Relaxed point defects in AuNa3O2 (P42/mnm)

Each is one defect in a periodic cell, named by the atoms that it adds and removes. Nearby atoms may have rearranged, and its site needn't be the most stable one. Unless it was free, the lattice is the bulk crystal's, which may come from another functional.

Na in place of one O atom (Au12Na37O23, charge -3), relaxed in r2SCAN:
72
Lattice="9.6529 0 0 0 9.6529 0 0 0 13.6978" pbc="T T T"
Na 0.109 0.07 2.047
Na 3.374 3.336 1.985
Na 0.157 3.365 2.212
Na 6.299 6.302 2.21
Na 9.543 6.292 2.245
O 4.671 7.897 2.238
Na 6.33 9.53 2.249
Na 3.38 0.197 2.297
O 5.032 1.807 2.284
Au 6.499 3.195 2.335
O 7.851 4.689 2.324
O 1.852 5.004 2.263
Au 3.205 6.495 2.253
Na 4.981 1.472 4.543
Na 8.159 1.527 4.53
Na 1.499 4.941 4.521
Au 8.085 8.046 4.55
Na 1.554 8.145 4.505
Na 4.728 8.211 4.528
O 3.059 0.158 4.59
Au 1.643 1.611 4.567
O 0.185 3.016 4.562
Na 8.255 4.712 4.554
O 9.544 6.64 4.578
O 6.668 9.498 4.569
Na 3.393 0.136 6.818
O 5.03 1.829 6.819
Au 6.49 3.211 6.814
Na 3.326 3.286 6.82
Na 0.183 3.375 6.818
O 7.869 4.672 6.823
O 1.866 4.988 6.813
Na 9.565 6.297 6.83
Au 3.25 6.442 6.806
Na 6.402 6.366 6.822
O 4.704 7.827 6.812
Na 6.313 9.509 6.824
O 3.052 0.179 9.049
Au 1.676 1.66 9.048
Na 5.019 1.465 9.095
O 0.199 3.029 9.075
Na 8.251 4.671 9.089
Na 1.498 4.986 9.106
O 9.521 6.642 9.083
Au 8.034 8.004 9.08
Na 4.679 8.211 9.097
O 6.661 9.481 9.072
Na 8.283 1.407 9.283
Na 1.395 8.304 9.365
Na 3.361 0.249 11.328
Au 6.517 3.166 11.318
O 7.859 4.658 11.325
O 5.049 1.786 11.356
Na 0.227 3.336 11.408
O 1.834 5.008 11.367
Na 6.269 6.264 11.43
Na 9.481 6.258 11.381
Au 3.175 6.506 11.37
O 4.649 7.894 11.389
Na 6.315 9.472 11.359
Na 3.407 3.364 11.636
Na 8.351 1.364 13.292
Na 1.375 8.184 13.341
O 6.648 9.512 13.645
Au 1.794 1.452 13.662
Na 5.124 1.57 13.673
O 0.1 3.033 13.662
Na 8.151 4.637 13.674
Na 1.42 4.922 13.67
O 9.454 6.587 13.65
Na 4.864 8.036 13.662
Au 8.019 8.009 13.66

Na in place of one O atom (Au12Na37O23, charge +2, atomic moments summing to 0.6 μB), relaxed in r2SCAN:
72
Lattice="9.6529 0 0 0 9.6529 0 0 0 13.6978" pbc="T T T"
Na 8.155 4.782 0
O 4.878 1.913 2.216
Au 6.31 3.334 2.19
O 7.728 4.743 2.25
O 1.837 5.031 2.225
Au 3.212 6.486 2.157
O 4.618 7.924 2.199
Na 0.075 3.442 2.294
Na 9.49 6.351 2.273
Na 6.271 9.625 2.275
Na 3.348 0.213 2.378
Na 6.374 6.51 2.544
Na 3.158 3.278 2.588
O 0.124 3.079 4.547
O 9.432 6.724 4.534
Au 7.984 8.112 4.539
O 6.6 9.568 4.534
O 2.952 0.23 4.578
Na 4.951 1.52 4.58
Au 1.569 1.689 4.565
Na 8.16 4.735 4.578
Na 1.392 5.075 4.563
Na 4.622 8.276 4.581
Na 8.141 1.548 4.683
Na 1.403 8.261 4.691
Na 3.353 0.233 6.846
O 4.953 1.899 6.84
Au 6.414 3.272 6.841
Na 3.303 3.42 6.838
Na 0.115 3.472 6.847
O 7.787 4.732 6.847
O 1.776 5.069 6.836
Na 9.441 6.334 6.834
Na 6.275 6.385 6.85
Au 3.154 6.528 6.841
O 4.621 7.898 6.845
Na 6.22 9.559 6.835
Na 8.143 1.552 9.002
Na 1.408 8.264 8.998
O 2.954 0.235 9.11
Na 4.956 1.524 9.103
Au 1.568 1.691 9.122
O 0.124 3.082 9.145
Na 8.159 4.737 9.116
Na 1.394 5.076 9.108
O 9.435 6.726 9.137
Au 7.983 8.111 9.133
Na 4.623 8.282 9.107
O 6.603 9.571 9.134
Na 3.16 3.284 11.093
Na 6.378 6.517 11.154
Na 3.348 0.221 11.311
Na 0.075 3.441 11.4
O 7.73 4.749 11.446
O 1.837 5.036 11.445
Na 9.492 6.356 11.395
Na 6.277 9.628 11.391
O 4.881 1.917 11.458
Au 6.31 3.341 11.495
Au 3.212 6.49 11.526
O 4.619 7.93 11.488
Na 5.106 1.54 13.681
Na 8.244 1.486 13.693
Au 1.752 1.645 13.696
O 0.208 2.991 13.695
Na 4.608 4.714 13.691
Na 1.355 5.018 13.681
O 9.466 6.707 13.686
Na 4.986 8.089 13.691
Au 8.031 8.099 13.687
Na 1.47 8.168 13.691
O 6.67 9.585 13.684

Na in place of one O atom (Au12Na37O23, charge -2, atomic moments summing to 0.2 μB), relaxed in r2SCAN:
72
Lattice="9.6529 0 0 0 9.6529 0 0 0 13.6978" pbc="T T T"
Au 1.778 1.442 -0.001
Na 3.351 3.323 2.039
Na 0.145 0.064 2.118
Na 0.158 3.376 2.203
O 1.858 5.01 2.249
Na 6.317 6.314 2.241
Na 9.545 6.283 2.238
Au 3.208 6.498 2.243
O 4.681 7.889 2.234
Na 3.394 0.184 2.299
O 5.027 1.812 2.277
Au 6.497 3.194 2.302
O 7.848 4.685 2.3
Na 6.332 9.54 2.254
Na 4.988 1.463 4.542
O 0.194 3.011 4.549
Na 8.255 4.691 4.538
Na 1.499 4.944 4.509
Au 8.085 8.04 4.538
Na 1.57 8.114 4.539
Na 4.729 8.21 4.53
O 3.054 0.154 4.584
Na 8.155 1.529 4.555
Au 1.641 1.603 4.559
O 9.537 6.632 4.564
O 6.672 9.492 4.567
Na 3.41 0.139 6.815
O 5.03 1.829 6.824
Au 6.487 3.211 6.817
Na 3.323 3.277 6.779
Na 0.184 3.373 6.813
O 7.868 4.668 6.817
O 1.872 4.982 6.811
Na 9.562 6.275 6.819
Au 3.255 6.437 6.814
Na 6.413 6.369 6.782
O 4.71 7.821 6.82
Na 6.312 9.51 6.826
O 3.037 0.171 9.048
Au 1.656 1.641 9.049
Na 4.991 1.47 9.098
O 0.192 3.02 9.078
Na 8.248 4.677 9.085
Na 1.495 4.973 9.101
O 9.517 6.649 9.073
Au 8.04 8.019 9.076
Na 4.686 8.218 9.098
O 6.664 9.491 9.089
Na 8.237 1.45 9.226
Na 1.441 8.247 9.285
Na 3.345 0.227 11.329
Au 6.487 3.192 11.323
O 7.843 4.673 11.321
O 5.026 1.803 11.362
Na 0.206 3.348 11.399
O 1.848 5.01 11.361
Na 6.308 6.312 11.418
Na 9.499 6.27 11.37
Au 3.195 6.493 11.374
O 4.65 7.893 11.397
Na 6.298 9.498 11.373
Na 3.357 3.327 11.614
Na 8.304 1.416 13.406
Na 1.437 8.156 13.43
O 0.123 3.04 13.646
O 9.46 6.604 13.641
O 6.648 9.519 13.649
Na 5.087 1.558 13.673
Na 8.166 4.658 13.663
Na 1.427 4.925 13.663
Na 4.876 8.047 13.667
Au 8.023 8.02 13.667

Au in place of one O atom (Au13Na36O23, charge +1), loosely relaxed in r2SCAN:
72
Lattice="9.6529 0 0 0 9.6529 0 0 0 13.6978" pbc="T T T"
Au 1.508 1.372 0.001
O 0.241 2.957 0.023
Na 8.155 4.659 0.032
Na 1.438 5.02 0.016
Au 8.013 8.002 0.011
O 9.413 6.58 0.121
Na 5.206 7.714 0.145
Na 1.032 8.162 0.976
O 4.928 1.751 2.171
Au 6.413 3.102 2.243
Na 3.468 0.048 2.276
Na 0.162 3.285 2.305
Na 3.272 3.259 2.256
O 7.812 4.524 2.338
O 1.828 4.975 2.285
Au 3.243 6.396 2.308
O 4.751 7.732 2.328
Na 6.324 9.492 2.266
Na 9.427 6.06 2.367
Na 6.344 6.187 2.623
O 2.997 0.109 4.47
Na 4.979 1.438 4.482
Au 1.628 1.577 4.524
Au 8.04 8.018 4.547
O 6.665 9.479 4.542
Na 8.168 1.482 4.614
O 0.191 2.974 4.591
Na 8.232 4.612 4.622
Na 1.469 4.948 4.574
O 9.483 6.623 4.554
Na 4.7 8.186 4.579
Na 1.52 8.09 4.671
Na 3.403 0.169 6.701
O 5.002 1.853 6.726
Au 6.453 3.237 6.799
Na 3.31 3.333 6.775
Na 9.493 6.292 6.849
O 4.665 7.837 6.846
Na 6.27 9.509 6.825
Na 0.137 3.412 6.866
O 7.829 4.694 6.872
O 1.815 5.013 6.855
Na 6.323 6.34 6.876
Au 3.196 6.466 6.855
O 2.94 0.245 8.861
Na 5.024 1.557 8.978
Au 1.54 1.696 8.981
Na 8.109 1.54 9.133
Na 8.203 4.742 9.149
Na 1.41 5.036 9.123
O 9.448 6.732 9.144
Au 7.967 8.08 9.147
Na 1.413 8.268 9.064
Na 4.58 8.283 9.094
O 6.57 9.527 9.148
O 0.103 3.061 9.152
Na 3.284 0.704 10.929
O 4.985 1.966 11.33
Na 6.321 6.446 11.264
Au 6.46 3.331 11.389
Na 0.152 3.445 11.431
Na 3.489 3.625 11.407
O 7.83 4.776 11.444
O 1.806 5.051 11.406
Na 6.194 9.603 11.41
Na 9.521 6.4 11.476
Au 3.146 6.522 11.455
O 4.523 7.996 11.618
Au 2.994 9.033 13.035
Na 5.072 1.473 13.616
Na 8.18 1.502 13.663
O 6.681 9.506 13.654

Au in place of one O atom (Au13Na36O23, charge -1), loosely relaxed in r2SCAN:
72
Lattice="9.6529 0 0 0 9.6529 0 0 0 13.6978" pbc="T T T"
Au 1.783 1.417 0.014
Na 5.093 1.537 0.007
Na 8.207 4.662 0.029
Na 1.431 4.941 0.03
Na 4.893 8.064 0.024
O 0.186 3.029 0.067
O 9.476 6.623 0.058
Au 8.016 8.011 0.059
O 6.661 9.522 0.052
Na 3.25 3.245 2.124
Na 3.367 0.18 2.322
O 4.987 1.832 2.297
Au 6.436 3.227 2.335
Na 0.15 3.361 2.293
O 1.864 5.002 2.32
Na 9.523 6.26 2.311
Na 6.374 6.381 2.339
Au 3.222 6.472 2.291
O 4.671 7.876 2.283
Na 6.302 9.551 2.309
O 7.816 4.681 2.352
O 3.025 0.163 4.597
Na 4.975 1.484 4.581
Na 8.146 1.548 4.591
Au 1.633 1.616 4.596
O 0.184 3.008 4.593
Na 8.236 4.698 4.6
Na 1.494 4.958 4.589
O 9.522 6.665 4.595
Na 1.541 8.147 4.567
Au 8.066 8.052 4.582
Na 4.714 8.22 4.588
O 6.681 9.509 4.581
O 5.018 1.832 6.848
Au 6.47 3.22 6.844
Au 3.252 6.442 6.847
Na 3.403 0.137 6.87
Na 3.329 3.296 6.924
Na 0.167 3.376 6.883
O 7.857 4.673 6.865
O 1.868 4.987 6.863
Na 9.557 6.274 6.877
Na 6.397 6.366 6.932
O 4.708 7.827 6.856
Na 6.314 9.524 6.875
O 3.06 0.169 9.105
Na 5.033 1.451 9.137
Au 1.686 1.651 9.111
O 9.519 6.626 9.133
Au 8.039 7.995 9.111
O 6.671 9.477 9.134
O 0.208 3.024 9.152
Na 8.255 4.663 9.153
Na 1.487 4.98 9.168
Na 4.699 8.219 9.156
Na 8.286 1.406 9.324
Na 1.459 8.224 9.291
Na 3.368 0.162 11.378
O 5.007 1.818 11.425
Au 6.448 3.229 11.42
O 7.834 4.682 11.422
Na 9.544 6.33 11.446
Na 6.382 6.374 11.352
Na 6.39 9.546 11.437
Au 0.208 0.081 11.522
Na 3.275 3.249 11.494
Na 0.154 3.328 11.484
O 1.874 5.001 11.453
Au 3.255 6.452 11.464
O 4.697 7.868 11.47
Na 8.316 1.422 13.647
Na 1.473 8.14 13.659

Au in place of one O atom (Au13Na36O23, charge -3), relaxed in r2SCAN:
72
Lattice="9.6529 0 0 0 9.6529 0 0 0 13.6978" pbc="T T T"
Au 1.843 1.49 0.033
Na 5.135 1.569 0.022
Na 8.164 4.625 0.03
Na 1.422 4.94 0.025
O 9.441 6.577 0.048
Na 4.844 8.054 0.025
Na 8.402 1.319 0.105
O 0.139 3.041 0.063
Au 7.98 7.966 0.071
O 6.645 9.497 0.058
Na 1.339 8.213 0.163
Na 3.419 3.399 2.004
Na 6.22 6.226 2.218
Na 3.345 0.24 2.345
O 5.026 1.796 2.335
Na 0.203 3.348 2.291
O 1.829 5.019 2.328
Na 9.489 6.263 2.315
Au 3.161 6.524 2.314
O 4.636 7.912 2.299
Na 6.297 9.499 2.318
Au 6.506 3.167 2.378
O 7.851 4.66 2.382
Na 1.444 8.252 4.345
Na 8.229 1.457 4.45
O 3.043 0.173 4.636
Na 4.994 1.478 4.595
Au 1.662 1.641 4.634
O 0.198 3.016 4.613
Na 8.246 4.679 4.608
Na 1.506 4.976 4.585
O 9.524 6.65 4.618
Au 8.048 8.02 4.61
Na 4.687 8.209 4.586
O 6.666 9.487 4.608
Na 3.402 0.114 6.873
O 5.03 1.832 6.869
Au 6.479 3.228 6.861
Na 3.325 3.274 6.865
Na 0.167 3.366 6.879
O 7.874 4.678 6.878
O 1.883 4.978 6.871
Na 9.6 6.296 6.876
Au 3.275 6.428 6.873
Na 6.422 6.373 6.862
O 4.723 7.823 6.873
Na 6.326 9.536 6.878
O 3.078 0.168 9.101
Au 1.693 1.644 9.084
O 0.214 3.02 9.132
O 9.546 6.637 9.12
Au 8.062 8.003 9.096
O 6.692 9.484 9.128
Na 5.035 1.458 9.15
Na 8.267 4.679 9.151
Na 1.502 4.969 9.17
Na 4.727 8.216 9.162
Na 8.31 1.399 9.394
Na 1.487 8.224 9.354
Na 3.371 0.213 11.395
O 5.058 1.798 11.407
Au 6.507 3.203 11.373
O 7.868 4.686 11.38
O 1.861 5.017 11.426
Na 9.532 6.338 11.45
Au 3.222 6.495 11.44
Na 6.402 9.514 11.449
Na 0.193 3.318 11.493
O 4.678 7.903 11.453
Au 0.269 0.106 11.575
Na 6.278 6.267 11.567
Na 3.426 3.376 11.71

Au in place of one O atom (Au13Na36O23, charge -2, atomic moments summing to 0.3 μB), relaxed in r2SCAN:
72
Lattice="9.6529 0 0 0 9.6529 0 0 0 13.6978" pbc="T T T"
Au 1.804 1.446 0.05
Na 8.362 1.369 0.007
Na 5.135 1.568 0.023
Na 8.173 4.633 0.029
Na 1.432 4.948 0.031
Na 4.853 8.059 0.022
Na 1.407 8.169 0.035
O 0.165 3.039 0.07
O 9.453 6.597 0.057
Au 8 7.991 0.08
O 6.654 9.506 0.063
Na 3.372 3.358 2.013
Na 6.26 6.264 2.205
Na 3.369 0.219 2.343
O 5.014 1.811 2.334
Na 0.191 3.359 2.297
O 1.844 5.014 2.335
Na 9.497 6.253 2.315
Au 3.177 6.512 2.314
O 4.65 7.895 2.298
Na 6.295 9.514 2.318
Au 6.481 3.191 2.379
O 7.839 4.67 2.382
Na 8.171 1.521 4.524
Na 1.511 8.18 4.461
O 3.033 0.164 4.624
Na 4.986 1.477 4.594
Au 1.643 1.618 4.618
O 0.192 3.004 4.608
Na 8.245 4.685 4.614
Na 1.498 4.963 4.592
O 9.526 6.658 4.612
Au 8.068 8.041 4.598
Na 4.708 8.216 4.586
O 6.682 9.497 4.6
Na 3.409 0.117 6.872
O 5.028 1.834 6.86
Au 6.478 3.227 6.856
Na 3.322 3.273 6.923
Na 0.167 3.371 6.886
O 7.868 4.678 6.875
O 1.885 4.978 6.865
Na 9.59 6.285 6.882
Au 3.275 6.428 6.856
Na 6.428 6.38 6.919
O 4.725 7.819 6.861
Na 6.323 9.535 6.88
O 3.076 0.17 9.101
Au 1.695 1.648 9.101
O 0.217 3.022 9.141
O 9.538 6.636 9.126
Au 8.054 8 9.109
O 6.686 9.482 9.133
Na 5.036 1.457 9.15
Na 8.265 4.673 9.156
Na 1.497 4.974 9.173
Na 4.721 8.215 9.16
Na 1.486 8.22 9.34
Na 8.3 1.406 9.373
Na 3.379 0.2 11.386
O 5.042 1.803 11.42
Au 6.494 3.206 11.391
O 7.86 4.681 11.397
O 1.862 5.014 11.44
Na 9.531 6.333 11.448
Au 3.227 6.486 11.445
Na 6.395 9.519 11.448
Au 0.264 0.114 11.541
Na 0.184 3.329 11.489
Na 6.303 6.289 11.519
O 4.683 7.892 11.458
Na 3.385 3.34 11.665
